Relaxed structures: Pnma NiGe(011) on P3121 Se(10-10)

3 cells of NiGe(011) on 5 of Se(10-10), with [01-1] along [1-21-3]; the film is strained by +3.9% and −2.5% in the plane and −0.9% along its normal. The learned potential PET-MAD placed the film on the substrate, for up to three pairs of terminations. DFT then relaxed up to 6 Å on each side of the interface, with the rest of the substrate held and the rest of the film rigid, and the same atoms of each slab alone.

The interface (48 Ge, 48 Ni and 90 Se atoms), relaxed in r2SCAN+rVV10:
186
Lattice="4.312 5.0312 0 -12.9359 10.0624 0 0 0 48" pbc="T T F"
Se -6.022 4.926 7.405
Se -1.71 4.926 7.405
Se 2.602 4.926 7.405
Se -10.334 9.957 7.405
Se -6.022 9.957 7.405
Se 1.185 1.598 8.184
Se -7.439 6.629 8.184
Se -3.127 6.629 8.184
Se 1.185 6.629 8.184
Se -7.439 11.66 8.184
Se -1.692 3.26 9.1
Se 2.619 3.26 9.1
Se -10.316 8.291 9.1
Se -6.005 8.291 9.1
Se -1.692 8.291 9.1
Se -3.856 5.018 11.285
Se 0.456 5.018 11.285
Se -12.48 10.05 11.285
Se -8.168 10.05 11.285
Se -3.856 10.05 11.285
Se -0.982 1.677 12.129
Se -5.294 6.708 12.129
Se -0.982 6.708 12.129
Se -9.606 11.739 12.129
Se -5.294 11.739 12.129
Se -3.821 3.354 12.98
Se 0.491 3.354 12.98
Se -8.133 8.385 12.98
Se -3.821 8.385 12.98
Se -8.133 13.417 12.98
Se -5.977 5.031 15.013
Se -1.665 5.031 15.013
Se 2.647 5.031 15.013
Se -10.289 10.062 15.013
Se -5.977 10.062 15.013
Se 1.174 1.677 15.864
Se -7.45 6.708 15.864
Se -3.138 6.708 15.864
Se 1.174 6.708 15.864
Se -7.45 11.739 15.864
Se -1.665 3.354 16.714
Se 2.647 3.354 16.714
Se -10.289 8.385 16.714
Se -5.977 8.385 16.714
Se -1.665 8.385 16.714
Se -3.821 5.031 18.747
Se 0.491 5.031 18.747
Se -12.445 10.062 18.747
Se -8.133 10.062 18.747
Se -3.821 10.062 18.747
Se -0.982 1.677 19.598
Se -5.294 6.708 19.598
Se -0.982 6.708 19.598
Se -9.606 11.739 19.598
Se -5.294 11.739 19.598
Se -3.821 3.354 20.449
Se 0.491 3.354 20.449
Se -8.133 8.385 20.449
Se -3.821 8.385 20.449
Se -8.133 13.417 20.449
Se -5.977 5.031 22.481
Se -1.665 5.031 22.481
Se 2.647 5.031 22.481
Se -10.289 10.062 22.481
Se -5.977 10.062 22.481
Se 1.136 1.649 23.313
Se -7.459 6.706 23.332
Se 1.159 6.688 23.332
Se -7.42 11.736 23.337
Se -3.152 6.7 23.366
Se -1.657 3.327 24.133
Se 2.584 3.354 24.145
Se -10.273 8.388 24.177
Se -6.098 8.428 24.234
Se -1.737 8.414 24.204
Se -3.931 4.985 26.358
Se -8.128 14.675 26.355
Se -0.225 4.865 26.584
Se -8.609 12.238 26.668
Se -6.704 6.481 26.893
Se -1.979 6.246 27.112
Se 3.191 5.621 27.635
Se -4.584 11.945 27.567
Se -10.695 12.266 27.583
Se -3.775 3.116 27.732
Se -7.675 10.065 28.958
Se -5.436 6.09 29.069
Se -3.565 8.933 29.08
Se -0.024 3.987 29.17
Se -7.097 13.465 29.366
Ge -5.862 8.952 29.916
Ge -4.623 3.695 29.967
Ge 3.759 5.403 30.02
Ge -1.841 5.731 30.002
Ge -8.772 7.029 29.994
Ge -10.565 12.372 30.072
Ni -6.655 11.368 30.699
Ni -2.394 7.863 30.83
Ni -2.458 3.647 30.945
Ni 1.713 4.435 30.887
Ni -6.574 6.967 30.87
Ni -11.271 10.291 30.897
Ni 0.093 2.393 31.146
Ni -8.229 9.093 31.106
Ni -8.627 13.335 31.114
Ni -4.064 5.731 31.231
Ni 0.029 6.701 31.218
Ni -4.109 10.017 31.194
Ge 2.252 6.587 31.915
Ge -8.989 11.124 31.892
Ge -6.21 4.918 32.025
Ge -10.473 8.359 31.978
Ge -0.381 4.51 32.052
Ge -4.537 7.831 32.069
Ge 2.891 4.051 32.922
Ge -7.322 7.863 32.945
Ge -5.712 10.781 32.862
Ge -3.04 4.498 33.019
Ge -1.403 7.405 32.98
Ge -11.705 11.238 32.962
Ni -7.809 9.968 33.739
Ni -7.801 14.101 33.733
Ni 0.779 3.253 33.788
Ni -3.517 6.588 33.826
Ni 0.822 7.383 33.796
Ni -3.502 10.75 33.75
Ni -0.959 1.107 34.053
Ni -5.241 4.475 34.136
Ni -9.538 7.8 34.118
Ni -5.27 8.733 34.126
Ni -9.581 12.043 34.053
Ni -0.969 5.359 34.173
Ge -1.414 3.189 34.925
Ge 1.263 5.331 34.935
Ge -5.736 6.577 34.92
Ge -3.057 8.711 34.942
Ge -10.03 9.912 34.905
Ge -7.369 12.05 34.904
Ge 1.838 2.794 35.869
Ge -4.108 3.246 35.876
Ge -2.474 6.148 35.869
Ge -8.42 6.6 35.876
Ge -6.786 9.502 35.869
Ge -12.732 9.954 35.876
Ni -0.261 1.979 36.7
Ni -4.573 5.334 36.7
Ni -0.274 6.156 36.705
Ni -8.885 8.688 36.7
Ni -4.586 9.51 36.705
Ni -8.898 12.864 36.705
Ni -2.057 4.117 37.031
Ni 2.339 4.862 37.028
Ni -6.369 7.471 37.031
Ni -1.973 8.216 37.028
Ni -10.681 10.825 37.031
Ni -6.285 11.57 37.028
Ge -2.473 1.94 37.757
Ge 0.179 4.093 37.765
Ge -6.785 5.294 37.757
Ge -4.133 7.447 37.765
Ge -11.097 8.648 37.757
Ge -8.445 10.802 37.765
Ge 0.836 1.626 38.875
Ge -3.476 4.981 38.875
Ge -0.77 7.126 38.898
Ge -7.788 8.335 38.875
Ge -5.082 10.481 38.898
Ge -9.394 13.835 38.898
Ni -1.206 4.927 39.508
Ni 2.976 5.89 39.541
Ni -5.518 8.282 39.508
Ni -1.335 9.244 39.541
Ni -9.83 11.636 39.508
Ni -5.647 12.598 39.541
Ni -2.913 2.936 39.791
Ni 1.327 3.81 39.755
Ni -7.225 6.29 39.791
Ni -2.985 7.164 39.755
Ni -11.537 9.644 39.791
Ni -7.297 10.518 39.755
Ge -0.713 2.909 40.615
Ge 0.809 5.873 40.619
Ge -5.024 6.263 40.615
Ge -3.503 9.227 40.619
Ge -9.336 9.617 40.615
Ge -7.815 12.581 40.619

The strained slab of Pnma NiGe(011) alone (48 Ge and 48 Ni atoms), relaxed in r2SCAN+rVV10:
96
Lattice="4.312 5.0312 0 -12.9359 10.0624 0 0 0 24" pbc="T T F"
Ge 3.789 5.179 6.714
Ge -2.071 5.559 6.707
Ge -0.523 8.534 6.713
Ge -6.383 8.913 6.707
Ge -4.835 11.888 6.714
Ge -10.695 12.267 6.707
Ni -2.654 3.479 7.611
Ni 1.751 4.26 7.647
Ni -6.966 6.833 7.611
Ni -2.561 7.614 7.647
Ni -11.278 10.187 7.611
Ni -6.873 10.969 7.647
Ni 0.094 2.203 7.854
Ni -4.218 5.557 7.854
Ni -0.041 6.524 7.867
Ni -8.53 8.911 7.854
Ni -4.353 9.879 7.867
Ni -8.665 13.233 7.868
Ge -0.471 4.325 8.474
Ge 2.225 6.457 8.488
Ge -4.783 7.679 8.475
Ge -2.087 9.811 8.488
Ge -9.095 11.033 8.474
Ge -6.399 13.165 8.488
Ge 2.889 3.989 9.626
Ge -3.096 4.467 9.634
Ge -1.423 7.343 9.626
Ge -7.408 7.821 9.634
Ge -5.735 10.697 9.626
Ge -11.72 11.175 9.635
Ni 0.73 3.214 10.387
Ni -3.582 6.568 10.387
Ni 0.802 7.323 10.377
Ni -7.894 9.922 10.387
Ni -3.51 10.678 10.377
Ni -7.822 14.032 10.377
Ni -0.989 1.073 10.676
Ni -5.301 4.427 10.676
Ni -0.984 5.28 10.68
Ni -9.612 7.781 10.676
Ni -5.296 8.634 10.68
Ni -9.608 11.988 10.679
Ge -1.452 3.157 11.514
Ge 1.22 5.29 11.526
Ge -5.764 6.511 11.514
Ge -3.092 8.644 11.526
Ge -10.076 9.866 11.514
Ge -7.404 11.998 11.526
Ge 1.81 2.759 12.465
Ge -2.502 6.113 12.465
Ge 0.176 8.242 12.471
Ge -6.814 9.467 12.465
Ge -4.136 11.596 12.471
Ge -8.448 14.95 12.471
Ni -0.289 1.944 13.296
Ni -4.601 5.298 13.296
Ni -0.302 6.12 13.3
Ni -8.913 8.652 13.296
Ni -4.614 9.475 13.3
Ni -8.926 12.829 13.3
Ni -2.085 4.082 13.626
Ni 2.311 4.826 13.623
Ni -6.397 7.436 13.626
Ni -2.001 8.181 13.623
Ni -10.709 10.79 13.626
Ni -6.313 11.535 13.623
Ge 0.151 4.058 14.361
Ge 1.811 6.936 14.352
Ge -4.161 7.412 14.361
Ge -2.501 10.29 14.352
Ge -8.473 10.766 14.361
Ge -6.813 13.644 14.352
Ge 0.807 1.591 15.47
Ge -3.505 4.945 15.47
Ge -0.798 7.091 15.493
Ge -7.816 8.299 15.47
Ge -5.11 10.445 15.493
Ge -9.422 13.799 15.493
Ni -1.234 4.892 16.103
Ni 2.948 5.855 16.136
Ni -5.546 8.246 16.103
Ni -1.364 9.209 16.136
Ni -9.858 11.6 16.103
Ni -5.676 12.563 16.136
Ni 1.299 3.774 16.35
Ni -3.013 7.128 16.35
Ni -7.325 10.483 16.35
Ni -2.941 2.9 16.387
Ni -7.253 6.254 16.387
Ni -11.565 9.609 16.387
Ge -0.741 2.873 17.21
Ge 0.781 5.837 17.214
Ge -5.053 6.228 17.21
Ge -3.531 9.191 17.214
Ge -9.365 9.582 17.21
Ge -7.843 12.546 17.214
